Relaxed structures from a DFT study of C on O's site next to Sc on Hf's site in HfO2 (P21/c); at a 3-fold site of O

They can include metastable forms, forms that only their symmetry keeps from distorting, and reference structures, such as a clean host or a free molecule. Many lattices were held, and may come from another functional. Learned potentials proposed many of the starting structures, and made any amorphous part.

A supercell with the defect (1 C, 31 Hf, 63 O and 1 Sc atoms, charge +2, net moment 1 μB), relaxed in HSE06:
96
Lattice="1.7293 0 -10.4475 9.3624 0 5.2101 -5.1136 -10.3633 0.0068" pbc="T T T"
Hf 0.392 -2.384 -9.378
Sc -2.577 -10.294 -8.913
O -1.292 -8.476 -8.666
O -0.643 -5.899 -8.738
O 4.332 -0.818 -8.565
O 1.196 -9.011 -7.93
O 1.051 -3.854 -7.931
O 1.605 -6.506 -7.737
O 1.524 -1.35 -7.713
C -1.251 -8.63 -7.314
O 3.377 -4.258 -7.05
Hf 0.026 -5.338 -6.836
Hf 5.064 -5.348 -6.754
Hf 5.173 -0.239 -6.746
O -1.075 -7.433 -6.57
Hf 2.246 -8.007 -6.299
Hf 2.203 -2.775 -6.287
Hf 7.318 -2.825 -6.313
O 3.938 -6.891 -6.018
O 3.859 -1.58 -5.982
O 0.647 -3.921 -5.352
O 0.678 -9.138 -5.307
O 5.923 -9.069 -5.31
O 5.727 -3.919 -5.342
O 0.935 -6.451 -5.165
O 6.26 -6.436 -5.123
O 6.231 -1.281 -5.115
O 1.086 -1.249 -5.102
O -2.187 -8.695 -4.546
O 2.975 -8.654 -4.415
O 2.942 -3.458 -4.427
O 8.015 -3.429 -4.405
Hf -0.451 -7.667 -4.126
Hf 4.685 -7.565 -4.139
Hf -0.468 -2.392 -4.136
Hf 4.65 -2.358 -4.127
Hf -3.367 -10.167 -3.673
Hf 1.778 -10.174 -3.69
Hf 1.732 -4.973 -3.725
Hf 6.894 -4.977 -3.715
O -1.667 -6.135 -3.484
O 3.45 -6.059 -3.451
O 3.456 -0.869 -3.373
O 8.601 -0.872 -3.433
O 0.175 -9.036 -2.728
O 0.158 -3.881 -2.735
O 5.326 -3.843 -2.731
O 5.318 -9.066 -2.65
O 0.651 -6.547 -2.526
O 5.739 -6.518 -2.526
O 0.685 -1.344 -2.501
O 5.771 -1.334 -2.496
O -2.638 -9.462 -1.762
O 2.474 -9.524 -1.8
O 2.475 -4.304 -1.844
O 7.57 -4.462 -1.732
Hf 4.179 -5.36 -1.57
Hf -0.91 -5.439 -1.54
Hf 9.302 -0.257 -1.533
Hf 4.198 -0.219 -1.507
Hf 1.326 -7.996 -1.102
Hf 6.174 -7.975 -1.069
Hf 1.306 -2.809 -1.091
Hf 6.417 -2.827 -1.087
O 3.053 -6.915 -0.831
O 8.155 -1.784 -0.831
O 3.015 -1.695 -0.771
O -2.092 -7.002 -0.717
O -0.265 -9.094 -0.095
O 4.786 -9.134 -0.083
O -0.252 -3.947 -0.126
O 4.85 -3.926 -0.121
O 0.268 -6.42 0.081
O 5.34 -6.436 0.089
O 0.203 -1.283 0.093
O 5.349 -1.26 0.114
O 2.038 -8.618 0.801
O 7.164 -3.455 0.812
O 2.058 -3.433 0.793
Hf -1.193 -7.504 1.138
Hf 3.723 -7.541 1.081
Hf 3.762 -2.337 1.095
Hf 0.934 -10.162 1.529
Hf 0.908 -4.931 1.504
Hf 5.999 -4.949 1.503
O 2.603 -6.016 1.797
O 7.763 -0.863 1.803
O 4.435 -9.008 2.481
O 4.447 -3.828 2.49
O 4.887 -6.498 2.685
O 4.943 -1.325 2.733
O 1.706 -9.491 3.439
O 6.734 -4.381 3.413
Hf 8.505 -0.225 3.703
Hf 5.51 -7.906 4.014
O 7.295 -1.739 4.392

A supercell with the defect (1 C, 31 Hf, 63 O and 1 Sc atoms, charge +2, net moment 1 μB), relaxed in PBEsol:
96
Lattice="1.7293 0 -10.4475 9.3624 0 5.2101 -5.1136 -10.3633 0.0068" pbc="T T T"
Hf 0.401 -2.38 -9.375
Sc -2.579 -10.289 -8.912
O -1.299 -8.47 -8.677
O -0.643 -5.896 -8.746
O 4.334 -0.804 -8.581
O 1.181 -9.008 -7.923
O 1.042 -3.85 -7.92
O 1.614 -6.507 -7.74
O 1.533 -1.352 -7.723
C -1.251 -8.628 -7.32
O 3.369 -4.276 -7.033
Hf 5.072 -5.355 -6.752
Hf 0.022 -5.347 -6.829
Hf 5.174 -0.24 -6.749
O -1.058 -7.427 -6.567
Hf 2.238 -8.008 -6.297
Hf 2.194 -2.784 -6.288
Hf 7.313 -2.827 -6.313
O 3.949 -6.91 -6.034
O 3.862 -1.593 -5.997
O 0.665 -9.14 -5.302
O 5.912 -9.072 -5.306
O 0.634 -3.927 -5.341
O 5.719 -3.921 -5.332
O 0.952 -6.453 -5.17
O 6.269 -6.434 -5.132
O 6.241 -1.279 -5.122
O 1.096 -1.25 -5.11
O -2.187 -8.689 -4.545
O 2.963 -8.639 -4.399
O 2.933 -3.447 -4.411
O 8.013 -3.418 -4.394
Hf -0.446 -7.661 -4.129
Hf 4.692 -7.567 -4.138
Hf -0.46 -2.389 -4.134
Hf 4.655 -2.354 -4.128
Hf -3.373 -10.162 -3.676
Hf 1.77 -10.171 -3.692
Hf 1.729 -4.973 -3.723
Hf 6.888 -4.973 -3.716
O -1.663 -6.126 -3.491
O 3.462 -6.047 -3.465
O 3.463 -0.855 -3.389
O 8.607 -0.858 -3.447
O 5.311 -9.067 -2.653
O 0.167 -9.036 -2.72
O 0.151 -3.88 -2.724
O 5.316 -3.842 -2.724
O 0.661 -6.549 -2.533
O 5.755 -6.52 -2.535
O 0.694 -1.347 -2.509
O 5.779 -1.337 -2.504
O -2.643 -9.471 -1.756
O 2.467 -9.541 -1.785
O 2.468 -4.322 -1.827
O 7.561 -4.474 -1.721
Hf 4.189 -5.366 -1.568
Hf -0.907 -5.445 -1.538
Hf 9.308 -0.263 -1.534
Hf 4.203 -0.223 -1.508
Hf 1.321 -8.002 -1.104
Hf 6.172 -7.979 -1.07
Hf 1.299 -2.815 -1.091
Hf 6.412 -2.83 -1.088
O 3.064 -6.934 -0.848
O 8.163 -1.8 -0.846
O 3.021 -1.711 -0.788
O -2.087 -7.007 -0.725
O -0.272 -9.097 -0.088
O 4.78 -9.139 -0.078
O -0.264 -3.95 -0.117
O 4.839 -3.925 -0.112
O 0.279 -6.417 0.075
O 5.347 -6.429 0.082
O 0.215 -1.278 0.088
O 5.358 -1.258 0.105
O 2.03 -8.602 0.816
O 2.049 -3.417 0.81
O 7.16 -3.442 0.823
Hf -1.185 -7.501 1.137
Hf 3.729 -7.535 1.08
Hf 3.767 -2.333 1.095
Hf 0.928 -10.159 1.528
Hf 0.9 -4.927 1.506
Hf 5.994 -4.943 1.502
O 2.612 -6 1.783
O 7.771 -0.847 1.788
O 4.425 -9.008 2.485
O 4.437 -3.826 2.499
O 4.896 -6.501 2.676
O 4.949 -1.326 2.724
O 6.728 -4.39 3.424
O 1.693 -9.508 3.452
Hf 8.51 -0.226 3.704
Hf 5.506 -7.911 4.017
O 7.304 -1.751 4.378

A supercell with the defect (1 C, 31 Hf, 63 O and 1 Sc atoms, charge +2, net moment 1 μB), relaxed in RPBE:
96
Lattice="1.7293 0 -10.4475 9.3624 0 5.2101 -5.1136 -10.3633 0.0068" pbc="T T T"
Hf 0.404 -2.382 -9.374
Sc -2.573 -10.287 -8.921
O -0.623 -5.869 -8.773
O -1.321 -8.447 -8.699
O 4.356 -0.768 -8.623
O 1.175 -9.005 -7.923
O 1.029 -3.84 -7.909
O 1.628 -6.507 -7.742
O 1.554 -1.348 -7.728
C -1.261 -8.625 -7.336
O 3.351 -4.306 -6.996
Hf 5.077 -5.353 -6.75
Hf 0.015 -5.347 -6.822
Hf 5.171 -0.227 -6.763
O -1.058 -7.417 -6.574
Hf 2.238 -8 -6.295
Hf 2.19 -2.779 -6.287
Hf 7.313 -2.821 -6.31
O 3.981 -6.949 -6.071
O 3.867 -1.595 -6.025
O 0.649 -9.143 -5.302
O 5.895 -9.075 -5.296
O 0.619 -3.934 -5.331
O 5.703 -3.923 -5.323
O 0.971 -6.456 -5.175
O 6.288 -6.432 -5.131
O 6.252 -1.274 -5.134
O 1.107 -1.246 -5.116
O -2.191 -8.684 -4.535
O 2.93 -8.596 -4.357
O 2.911 -3.415 -4.377
O 7.986 -3.38 -4.351
Hf -0.445 -7.66 -4.131
Hf 4.693 -7.575 -4.136
Hf -0.458 -2.396 -4.134
Hf 4.656 -2.356 -4.131
Hf -3.375 -10.168 -3.673
Hf 1.767 -10.176 -3.694
Hf 1.73 -4.98 -3.722
Hf 6.888 -4.979 -3.71
O -1.648 -6.103 -3.521
O 3.488 -6.012 -3.502
O 8.638 -0.814 -3.488
O 3.482 -0.831 -3.413
O 0.152 -9.033 -2.713
O 0.134 -3.878 -2.717
O 5.303 -3.839 -2.716
O 5.301 -9.069 -2.648
O 0.675 -6.552 -2.54
O 5.766 -6.525 -2.539
O 0.708 -1.354 -2.515
O 5.796 -1.341 -2.514
O 2.442 -4.361 -1.789
O 2.44 -9.582 -1.747
O -2.661 -9.498 -1.721
O 7.533 -4.519 -1.678
Hf 4.191 -5.362 -1.566
Hf -0.906 -5.439 -1.537
Hf 9.309 -0.26 -1.536
Hf 4.206 -0.22 -1.508
Hf 1.323 -7.999 -1.105
Hf 6.174 -7.978 -1.068
Hf 1.298 -2.813 -1.089
Hf 6.414 -2.827 -1.089
O 3.092 -6.973 -0.884
O 8.195 -1.847 -0.891
O 3.045 -1.746 -0.821
O -2.069 -7.026 -0.748
O -0.284 -9.103 -0.082
O 4.769 -9.143 -0.07
O -0.279 -3.954 -0.107
O 4.823 -3.928 -0.103
O 0.295 -6.415 0.068
O 5.36 -6.424 0.08
O 0.23 -1.274 0.081
O 5.377 -1.257 0.094
O 2.021 -3.38 0.849
O 2.004 -8.565 0.853
O 7.136 -3.407 0.859
Hf -1.183 -7.506 1.13
Hf 3.73 -7.539 1.083
Hf 3.769 -2.339 1.092
Hf 0.93 -10.165 1.526
Hf 0.898 -4.93 1.511
Hf 5.993 -4.946 1.505
O 2.639 -5.962 1.747
O 7.8 -0.81 1.748
O 4.411 -9.006 2.495
O 4.423 -3.821 2.508
O 4.913 -6.506 2.671
O 4.96 -1.328 2.715
O 1.667 -9.547 3.493
O 6.704 -4.421 3.458
Hf 8.513 -0.221 3.705
Hf 5.509 -7.913 4.028
O 7.33 -1.789 4.341

A supercell with the defect (1 C, 31 Hf, 63 O and 1 Sc atoms, charge +2, net moment 1 μB), relaxed in r2SCAN:
96
Lattice="1.7293 0 -10.4475 9.3624 0 5.2101 -5.1136 -10.3633 0.0068" pbc="T T T"
Hf 0.398 -2.384 -9.374
Sc -2.575 -10.292 -8.918
O -1.306 -8.462 -8.681
O -0.639 -5.892 -8.747
O 4.344 -0.8 -8.587
O 1.186 -9.01 -7.926
O 1.042 -3.849 -7.921
O 1.612 -6.507 -7.738
O 1.536 -1.35 -7.72
C -1.255 -8.629 -7.323
O 3.368 -4.275 -7.03
Hf 5.07 -5.35 -6.752
Hf 0.021 -5.345 -6.827
Hf 5.179 -0.236 -6.752
O -1.069 -7.417 -6.565
Hf 2.242 -8.004 -6.297
Hf 2.197 -2.778 -6.288
Hf 7.316 -2.824 -6.312
O 3.953 -6.91 -6.036
O 3.866 -1.589 -6
O 0.666 -9.141 -5.305
O 5.907 -9.071 -5.307
O 0.634 -3.926 -5.342
O 5.718 -3.92 -5.333
O 0.954 -6.455 -5.168
O 6.271 -6.434 -5.128
O 6.242 -1.279 -5.123
O 1.096 -1.249 -5.109
O -2.188 -8.691 -4.542
O 2.959 -8.635 -4.395
O 2.931 -3.444 -4.409
O 8.007 -3.414 -4.387
Hf -0.447 -7.664 -4.13
Hf 4.69 -7.569 -4.137
Hf -0.463 -2.394 -4.135
Hf 4.654 -2.358 -4.129
Hf -3.372 -10.168 -3.675
Hf 1.773 -10.175 -3.691
Hf 1.73 -4.976 -3.723
Hf 6.89 -4.978 -3.713
O -1.66 -6.124 -3.496
O 3.463 -6.044 -3.468
O 8.613 -0.853 -3.451
O 3.466 -0.855 -3.39
O 0.166 -9.036 -2.722
O 0.149 -3.881 -2.726
O 5.315 -3.842 -2.724
O 5.311 -9.064 -2.648
O 0.661 -6.548 -2.531
O 5.752 -6.519 -2.531
O 0.695 -1.348 -2.508
O 5.782 -1.336 -2.505
O 2.464 -9.542 -1.782
O 2.464 -4.324 -1.825
O -2.646 -9.475 -1.748
O 7.558 -4.479 -1.715
Hf 4.185 -5.36 -1.568
Hf -0.907 -5.439 -1.537
Hf 9.307 -0.256 -1.534
Hf 4.203 -0.219 -1.508
Hf 1.323 -7.997 -1.103
Hf 6.175 -7.972 -1.068
Hf 1.302 -2.81 -1.091
Hf 6.415 -2.825 -1.088
O 8.168 -1.803 -0.851
O 3.065 -6.933 -0.848
O 3.027 -1.715 -0.792
O -2.085 -7.008 -0.728
O -0.273 -9.097 -0.089
O 4.781 -9.135 -0.078
O -0.264 -3.95 -0.117
O 4.839 -3.926 -0.113
O 0.278 -6.419 0.077
O 5.347 -6.43 0.085
O 0.215 -1.282 0.086
O 5.361 -1.259 0.105
O 2.027 -8.601 0.819
O 2.046 -3.416 0.813
O 7.155 -3.44 0.828
Hf -1.19 -7.506 1.136
Hf 3.727 -7.541 1.082
Hf 3.767 -2.34 1.093
Hf 0.931 -10.164 1.527
Hf 0.902 -4.931 1.507
Hf 5.995 -4.949 1.503
O 2.614 -6 1.782
O 7.775 -0.846 1.784
O 4.425 -9.009 2.486
O 4.437 -3.827 2.498
O 4.898 -6.501 2.679
O 4.952 -1.328 2.725
O 6.725 -4.394 3.428
O 1.693 -9.509 3.457
Hf 8.509 -0.223 3.703
Hf 5.509 -7.909 4.02
O 7.307 -1.756 4.375
